Relaxed surfaces of YPON2 (Pnma)

Miller indices refer to the conventional cell with roughly a = 5.2 Å, b = 7.2 Å, c = 5.1 Å. A slab's termination, or an adsorbate's site, needn't be the most stable one. Unless it was free, the lattice is the bulk crystal's, which may come from another functional.

A (010) slab (32 N, 16 O, 16 P and 16 Y atoms), relaxed in r2SCAN with the first 32 atoms held:
80
Lattice="7.0669 0 0 0.0278 7.0668 0 0 0 30.5603" pbc="T T F"
N 6.791 1.759 11.891
N 1.772 3.251 11.891
N 3.271 5.293 11.891
N 5.319 6.784 11.891
O 3.317 0.185 13.586
Y 5.214 1.587 13.586
Y 1.593 1.674 13.586
O 3.731 3.316 13.586
O 6.864 3.718 13.586
Y 1.694 5.12 13.586
Y 5.141 5.208 13.586
O 0.212 6.85 13.586
N 6.791 1.759 15.28
N 1.772 3.251 15.28
N 3.271 5.293 15.28
N 5.319 6.784 15.28
P 0 0 15.493
P 3.533 0 15.493
P 0.014 3.533 15.493
P 3.547 3.533 15.493
N 1.775 0.283 15.706
N 3.823 1.774 15.706
N 5.323 3.816 15.706
N 0.304 5.308 15.706
O 6.883 0.217 17.401
Y 1.954 1.859 17.401
Y 5.4 1.947 17.401
O 0.23 3.349 17.401
O 3.363 3.751 17.401
Y 5.501 5.393 17.401
Y 1.881 5.48 17.401
O 3.778 6.882 17.401
N 3.149 6.167 5.581
P 4.719 3.185 6.088
N 5.321 4.786 6.199
P 4.627 6.179 6.181
N 3.123 3.099 6.541
P 1.571 3.399 6.653
P 1.996 6.291 6.679
N 5.27 0.142 7.134
N 1.215 4.982 7.125
N 1.786 0.508 7.482
O 5.287 2.882 7.615
Y 7.019 1.543 8.16
Y 3.642 1.307 8.527
Y 5.789 5.117 8.58
O 2.924 3.092 9.561
O 4.005 6.179 9.586
N 6.852 3.58 9.782
O 5.585 1.365 9.866
N 0.207 6.61 9.944
Y 1.738 4.845 10.205
P 6.014 2.752 10.824
N 3.038 0.981 10.914
P 6.439 0.384 10.997
P 3.054 2.633 11.136
P 3.83 6.597 11.196
N 4.629 3.125 11.409
N 5.093 5.949 19.442
N 3.965 1.357 19.849
N 2.408 6.302 19.991
P 3.976 6.799 20.113
N 0.827 4.275 20.476
N 6.29 2.183 20.716
P 4.661 2.301 20.959
P 1.506 5.597 21.127
N 4.015 3.699 21.175
Y 5.757 5.073 21.278
P 0.451 3.018 21.423
O 4.332 6.629 21.703
N 0.422 6.54 21.855
N 1.59 2.081 21.97
O 2.317 5.232 22.484
O 4.448 1.741 22.605
O 6.817 3.529 22.775
Y 2.555 0.355 22.866
Y 6.563 1.075 22.94
Y 3.029 3.373 23.114
N 1.11 1.149 24.688
N 2.16 1.742 24.807
